Relaxed surfaces of CuNb2O6 (P21/c)

Miller indices refer to the conventional cell with roughly a = 5.0 Å, b = 14.2 Å, c = 5.8 Å, beta = 91.7°. A slab's termination, or an adsorbate's site, needn't be the most stable one. Unless it was free, the lattice is the bulk crystal's, which may come from another functional.

A (001) slab (16 Cu, 32 Nb and 96 O atoms), relaxed in r2SCAN:
144
Lattice="10 0 0 0 14.2239 0 0 0 25.5682" pbc="T T F"
O 0.908 9.245 6.584
O 5.909 9.246 6.583
O 3.239 10.917 7.47
O 8.24 10.918 7.469
O 0.012 13.37 7.633
O 5.011 13.369 7.632
O 2.611 5.679 7.84
O 7.612 5.679 7.84
O 2.965 1.323 7.923
O 7.965 1.322 7.924
O 4.959 3.661 7.918
O 9.959 3.66 7.917
Nb 1.777 9.751 7.966
Nb 6.778 9.751 7.965
Cu 1.503 0.155 8.147
Cu 6.502 0.155 8.147
Nb 4.074 12.186 8.625
Nb 9.074 12.187 8.625
Nb 1.311 4.811 8.691
Nb 6.312 4.812 8.692
O 2.317 8.235 8.902
O 7.318 8.235 8.9
Nb 3.948 2.379 8.996
Nb 8.947 2.379 8.997
Cu 3.684 7.024 9.037
Cu 8.685 7.025 9.037
O 0.588 10.881 9.039
O 5.588 10.881 9.039
O 2.396 12.976 9.164
O 7.396 12.976 9.164
O 0.506 1.408 9.465
O 5.505 1.408 9.465
O 0.275 6.092 9.525
O 5.275 6.093 9.524
O 2.321 3.481 9.596
O 7.321 3.48 9.596
O 4.655 8.314 10.357
O 9.655 8.314 10.357
O 3.024 10.745 10.361
O 8.025 10.745 10.36
O 4.858 12.92 10.38
O 9.858 12.92 10.38
O 2.999 1.362 10.705
O 7.999 1.362 10.705
O 4.752 3.527 10.758
O 9.752 3.526 10.758
O 2.737 5.93 10.799
O 7.736 5.929 10.798
Cu 1.265 7.259 10.772
Cu 6.265 7.26 10.771
Nb 1.418 11.971 10.796
Nb 6.418 11.971 10.796
Nb 1.374 2.216 11.167
Nb 6.373 2.216 11.167
Nb 3.831 9.445 11.534
Nb 8.831 9.445 11.533
Cu 3.816 0.01 11.873
Cu 8.816 0.01 11.873
Nb 3.718 4.821 11.901
Nb 8.718 4.821 11.9
O 0.48 10.639 11.917
O 5.48 10.639 11.917
O 2.279 13.1 11.924
O 7.279 13.1 11.924
O 2.192 8.515 11.972
O 7.192 8.516 11.971
O 0.397 1.085 12.225
O 5.397 1.085 12.225
O 2.095 3.592 12.333
O 7.095 3.592 12.333
O 0.254 5.716 12.423
O 5.254 5.716 12.423
O 4.746 8.508 13.145
O 9.746 8.508 13.145
O 2.905 10.631 13.236
O 7.905 10.631 13.236
O 4.603 13.139 13.343
O 9.603 13.139 13.343
O 2.721 1.124 13.644
O 7.721 1.124 13.644
O 2.808 5.708 13.597
O 7.808 5.708 13.596
O 4.52 3.585 13.651
O 9.52 3.585 13.651
Nb 1.282 9.403 13.668
Nb 6.282 9.403 13.667
Cu 1.184 14.214 13.695
Cu 6.184 14.214 13.695
Nb 1.169 4.779 14.035
Nb 6.169 4.779 14.034
Nb 3.627 12.008 14.401
Nb 8.626 12.008 14.401
Nb 3.582 2.253 14.772
Nb 8.582 2.253 14.772
Cu 3.735 6.964 14.797
Cu 8.735 6.965 14.796
O 2.264 8.295 14.77
O 7.263 8.294 14.769
O 0.248 10.697 14.811
O 5.248 10.697 14.81
O 2.001 12.862 14.863
O 7.001 12.862 14.863
O 0.142 1.304 15.188
O 5.142 1.304 15.188
O 1.975 3.479 15.208
O 6.976 3.479 15.208
O 0.345 5.91 15.211
O 5.346 5.91 15.211
O 4.725 8.131 16.045
O 9.725 8.132 16.043
O 2.679 10.744 15.972
O 7.679 10.743 15.972
O 4.495 12.816 16.103
O 9.494 12.816 16.103
O 2.604 1.248 16.404
O 7.604 1.248 16.404
O 4.412 3.343 16.53
O 9.413 3.343 16.529
Cu 1.315 7.199 16.531
Cu 6.316 7.199 16.531
Nb 1.053 11.845 16.572
Nb 6.052 11.844 16.572
O 2.682 5.989 16.668
O 7.683 5.989 16.667
Nb 0.926 2.037 16.943
Nb 5.926 2.038 16.943
Nb 3.688 9.412 16.877
Nb 8.689 9.413 16.877
Cu 3.498 14.069 17.421
Cu 8.497 14.069 17.421
Nb 3.222 4.473 17.603
Nb 8.223 4.473 17.602
O 2.036 12.902 17.644
O 7.035 12.901 17.645
O 2.388 8.544 17.728
O 7.389 8.545 17.728
O 0.041 10.564 17.651
O 5.041 10.563 17.65
O 4.989 0.855 17.936
O 9.988 0.854 17.935
O 1.76 3.306 18.099
O 6.761 3.307 18.098
O 4.091 4.978 18.985
O 9.092 4.979 18.984

A (010) slab (8 Cu, 16 Nb and 48 O atoms), relaxed in r2SCAN:
72
Lattice="5.7863 0 0 -0.4191 9.9912 0 0 0 28.9357" pbc="T T F"
Cu 3.384 1.24 8.13
Cu 3.175 6.236 8.13
O 3.372 4.441 8.291
O 3.162 9.437 8.291
O 1.84 2.147 8.384
O 1.631 7.143 8.384
O 4.882 2.148 8.73
O 4.672 7.143 8.73
O 0.197 4.737 8.813
O -0.013 9.733 8.813
Nb 4.441 3.833 9.612
Nb 4.231 8.829 9.612
Nb 0.81 1.356 9.652
Nb 0.6 6.351 9.652
O 0.378 2.978 10.843
O 0.169 7.974 10.844
O 4.818 0.485 10.853
O 4.609 5.48 10.853
O 1.97 0.478 10.959
O 3.25 2.97 10.967
O 1.76 5.474 10.959
O 3.041 7.966 10.967
Nb 3.691 1.364 12.174
Nb 1.523 3.812 12.206
Nb 3.482 6.359 12.174
Nb 1.314 8.808 12.206
O 1.96 2.175 13.092
O 3.076 4.735 13.064
O 1.751 7.17 13.092
O 2.867 9.731 13.064
O 4.761 2.221 13.35
O 0.335 4.63 13.359
O 4.551 7.217 13.35
O 0.126 9.626 13.359
Cu 0.829 1.246 14.433
Cu 0.62 6.242 14.433
Cu 4.747 3.75 14.503
Cu 4.538 8.745 14.503
O 5.241 0.365 15.576
O 0.816 2.774 15.585
O 5.032 5.361 15.576
O 0.606 7.77 15.585
O 3.617 2.821 15.844
O 3.407 7.817 15.844
O 2.5 0.261 15.872
O 2.291 5.256 15.872
Nb 4.053 1.183 16.729
Nb 3.844 6.179 16.729
Nb 1.886 3.632 16.762
Nb 1.676 8.627 16.762
O 2.327 2.025 17.969
O 3.607 4.518 17.976
O 2.117 7.021 17.969
O 3.398 9.513 17.976
O 5.198 2.018 18.092
O 0.758 4.511 18.083
O 4.989 7.013 18.092
O 0.549 9.506 18.083
Nb 1.136 1.162 19.323
Nb 4.767 3.64 19.284
Nb 0.927 6.158 19.323
Nb 4.557 8.635 19.284
O 5.38 0.259 20.123
O 5.17 5.254 20.123
O 0.695 2.848 20.206
O 0.486 7.844 20.206
O 2.205 0.554 20.644
O 3.737 2.848 20.552
O 1.996 5.55 20.644
O 3.527 7.844 20.552
Cu 2.193 3.756 20.806
Cu 1.983 8.751 20.806

A (011) slab (16 Cu, 32 Nb and 96 O atoms), relaxed in r2SCAN:
144
Lattice="10 0 0 0.2425 15.3539 0 0 0 28.2756" pbc="T T F"
O 3.541 3.251 7.176
O 8.541 3.252 7.177
O 0.29 5.255 8.442
O 5.29 5.255 8.442
Nb 4.208 3.62 8.689
Nb 9.208 3.62 8.689
O 0.737 2.474 8.939
O 5.737 2.474 8.939
O 2.75 7.122 9.121
O 7.75 7.122 9.122
O 0.673 10.616 9.309
O 5.673 10.616 9.309
Nb 1.538 5.944 9.686
Nb 6.538 5.943 9.686
O 2.595 4.302 9.76
O 7.596 4.302 9.76
O 3.263 1.885 9.982
O 8.263 1.885 9.982
Nb 1.598 2.573 10.611
Nb 6.598 2.573 10.611
Cu 3.719 7.912 10.688
Cu 8.719 7.912 10.688
Nb 6.592 10.649 10.75
O 3.048 11.938 10.687
O 8.048 11.938 10.687
O 0.298 6.835 10.814
O 5.298 6.835 10.814
Nb 1.592 10.649 10.75
Cu 3.959 0.428 10.878
Cu 8.959 0.428 10.878
O 5.026 4.004 10.957
O 10.026 4.004 10.957
O 2.222 8.948 11.094
O 7.222 8.948 11.094
O 0.748 1.069 11.298
O 5.748 1.069 11.298
O 4.837 14.118 11.507
O 9.837 14.118 11.507
O 2.718 6.087 11.718
O 7.718 6.087 11.718
O 0.434 11.372 12.161
O 5.434 11.372 12.161
Nb 3.894 12.661 12.22
Nb 8.894 12.661 12.22
Nb 3.836 4.707 12.298
Nb 8.836 4.707 12.298
O 2.317 3.409 12.36
O 7.317 3.409 12.36
Cu 1.2 7.421 12.404
Cu 6.2 7.421 12.404
O 4.53 8.624 12.386
O 9.53 8.624 12.386
Cu 1.506 14.934 12.358
Cu 6.506 14.934 12.358
O 2.914 0.596 12.609
O 7.914 0.596 12.609
O 2.249 13.307 12.99
O 7.249 13.307 12.99
O 0.336 5.42 13.262
O 5.336 5.42 13.262
O 2.895 10.871 13.314
O 7.895 10.871 13.314
O 4.668 2.963 13.544
O 9.668 2.963 13.544
Nb 3.705 9.128 13.938
Nb 8.705 9.128 13.938
O 2.079 8.154 13.971
O 7.079 8.154 13.971
Nb 3.699 1.393 14.089
Nb 8.699 1.393 14.089
O 4.744 12.855 14.075
O 9.744 12.855 14.075
O 0.256 0.322 14.201
O 5.256 0.322 14.201
Nb 1.301 11.784 14.186
Nb 6.301 11.784 14.186
Nb 1.295 4.049 14.337
Nb 6.295 4.049 14.337
O 2.921 5.023 14.305
O 7.921 5.023 14.305
O 0.332 10.214 14.731
O 5.332 10.214 14.731
O 2.105 2.306 14.961
O 7.105 2.306 14.961
O 4.664 7.757 15.013
O 9.664 7.757 15.013
O 2.993 15.224 15.286
O 7.993 15.224 15.286
O 2.086 12.581 15.667
O 7.086 12.581 15.667
O 0.47 4.553 15.889
O 5.47 4.553 15.889
Cu 3.8 5.756 15.871
Cu 8.8 5.756 15.871
O 2.683 9.768 15.915
O 7.683 9.768 15.915
Cu 3.737 13.596 15.917
Cu 8.737 13.597 15.917
Nb 1.164 8.47 15.978
Nb 6.164 8.47 15.978
Nb 1.106 0.516 16.056
Nb 6.106 0.516 16.056
O 4.566 1.805 16.115
O 9.566 1.805 16.115
O 2.282 7.09 16.558
O 7.282 7.09 16.558
O 0.405 14.413 16.769
O 5.406 14.413 16.769
O 4.252 12.108 16.977
O 9.252 12.109 16.977
O 2.778 4.229 17.182
O 7.778 4.229 17.182
O 4.974 9.173 17.319
O 9.974 9.173 17.319
Cu 1.041 12.749 17.398
Cu 6.041 12.749 17.398
Nb 3.408 2.528 17.526
Nb 8.408 2.528 17.526
O 4.702 6.342 17.461
O 9.702 6.342 17.461
O 1.952 1.239 17.588
O 6.952 1.239 17.588
Cu 1.281 5.265 17.588
Cu 6.281 5.265 17.588
Nb 3.402 10.604 17.665
Nb 8.402 10.604 17.665
O 1.737 11.292 18.294
O 6.737 11.292 18.294
O 2.405 8.875 18.516
O 7.405 8.875 18.516
Nb 3.462 7.234 18.59
Nb 8.462 7.234 18.59
O 4.327 2.561 18.967
O 9.327 2.561 18.967
O 2.25 6.055 19.154
O 7.25 6.055 19.154
O 4.263 10.704 19.337
O 9.263 10.703 19.337
Nb 0.792 9.557 19.587
Nb 5.792 9.557 19.587
O 4.71 7.922 19.834
O 9.71 7.922 19.833
O 1.459 9.925 21.099
O 6.459 9.926 21.099

A (010) slab (16 Cu, 32 Nb and 96 O atoms), relaxed in r2SCAN:
144
Lattice="11.3416 0 0 -5.4765 10.1947 0 0 0 28.9357" pbc="T T F"
Cu 0.635 2.909 8.142
Cu -2.771 7.201 8.116
O -0.19 4.51 8.223
Cu 4.195 4.461 8.194
Cu 1.707 9.822 8.181
O 7.236 1.53 8.401
O -1.046 1.956 8.362
O 2.359 3.971 8.371
O 4.048 6.35 8.449
O -2.734 9.055 8.367
O -2.762 5.199 8.534
O 6.726 7.044 8.465
O 1.609 7.731 8.542
O -0.137 9.752 8.496
O 4.432 2.46 8.617
O 6.032 4.302 8.601
O -0.995 7.011 8.635
O 3.464 9.439 8.582
O 1.793 1.557 8.68
O 5.949 9.725 8.812
Nb 9.948 0.629 9.494
Nb 6.134 2.383 9.53
Nb 3.231 7.517 9.532
Nb -3.738 9.955 9.541
Nb -1.142 5.111 9.59
Nb 6.906 5.668 9.591
Nb -0.065 8.334 9.594
Nb 2.827 2.848 9.83
O 7.228 3.603 10.685
O 0.115 6.196 10.746
O 2.948 1.038 10.783
O -2.78 6.212 10.836
O 4.44 8.61 10.767
O 1.566 8.789 10.821
O 0.044 1.108 10.865
O 5.691 1.112 10.907
O 8.544 1.121 10.893
O -1.374 3.653 10.865
O 4.29 3.685 10.881
O 2.854 6.209 10.935
O 1.455 3.625 10.978
O 5.698 6.193 11.022
O -4.099 8.681 11.046
O -1.337 8.773 11.007
Nb 7.354 0.003 12.071
Nb 0.229 2.507 12.164
Nb 8.424 3.079 12.165
Nb 4.488 5.087 12.229
Nb 1.321 5.64 12.176
Nb -2.585 7.572 12.183
Nb 5.635 8.161 12.198
Nb 4.155 0.434 12.282
O 7.18 1.914 13.018
O 9.926 2.138 13.029
O 0.09 4.445 13.041
O 0.232 9.786 13.032
O 2.849 4.678 13.062
O 4.394 6.972 13.107
O 7.169 7.178 13.11
O -2.603 9.538 13.142
O 1.493 1.972 13.338
O 8.534 4.514 13.321
O -1.273 7.091 13.347
O 1.475 7.057 13.337
O 3.096 9.626 13.274
O 5.803 9.598 13.349
O 4.253 1.927 13.371
O 5.769 4.509 13.364
Cu 5.831 2.45 14.403
Cu -1.235 4.991 14.408
Cu 3.047 7.557 14.411
Cu -3.983 10.096 14.43
Cu 9.866 0.164 14.488
Cu 2.837 2.703 14.507
Cu 7.118 5.267 14.512
Cu 0.053 7.807 14.516
O 1.631 8.332 15.548
O 2.787 0.633 15.645
O 0.08 0.661 15.57
O 4.409 3.202 15.582
O 7.157 3.167 15.572
O -2.65 5.745 15.599
O 0.114 5.75 15.556
O 4.391 8.287 15.581
O 8.487 0.721 15.777
O -1.285 3.08 15.809
O 1.49 3.287 15.813
O 5.652 0.473 15.887
O 3.035 5.581 15.857
O 5.795 5.814 15.878
O -4.041 8.121 15.89
O -1.296 8.345 15.901
Nb 1.729 9.825 16.636
Nb 0.249 2.098 16.721
Nb 8.469 2.687 16.736
Nb 4.563 4.619 16.743
Nb 1.396 5.172 16.69
Nb 4.006 0.061 16.848
Nb -2.54 7.18 16.754
Nb 5.655 7.751 16.754
O 7.221 1.485 17.912
O 9.983 1.577 17.873
O 0.186 4.065 17.898
O 4.429 6.634 17.941
O 3.03 4.05 17.984
O 1.594 6.574 18.038
O -2.66 9.137 18.026
O 0.193 9.147 18.012
O 4.318 1.469 18.098
O 8.664 4.046 18.083
O 7.258 6.605 18.054
O 2.936 9.22 18.136
O 5.84 9.151 18.054
O 1.444 1.649 18.153
O 5.769 4.063 18.173
O -1.344 6.655 18.234
Nb 3.057 7.411 19.088
Nb 5.949 1.925 19.325
Nb -1.022 4.591 19.328
Nb 7.026 5.147 19.329
Nb 9.622 0.304 19.378
Nb 2.652 2.741 19.387
Nb -0.25 7.876 19.389
Nb -4.064 9.629 19.425
O -0.065 0.534 20.107
O 4.091 8.702 20.239
O 2.42 0.819 20.337
O 6.879 3.248 20.284
O -0.148 5.956 20.318
O 1.452 7.799 20.303
O 6.021 0.507 20.424
O 4.275 2.528 20.377
O -2.696 5.059 20.385
O -0.843 3.214 20.454
O 1.835 3.908 20.47
O 3.525 6.288 20.548
O -1.352 8.729 20.518
O 8.618 1.204 20.552
O -4.412 8.302 20.557
Cu 4.177 0.437 20.738
O 6.075 5.749 20.697
Cu 1.689 5.798 20.724
Cu 8.655 3.057 20.803
Cu 5.249 7.35 20.777
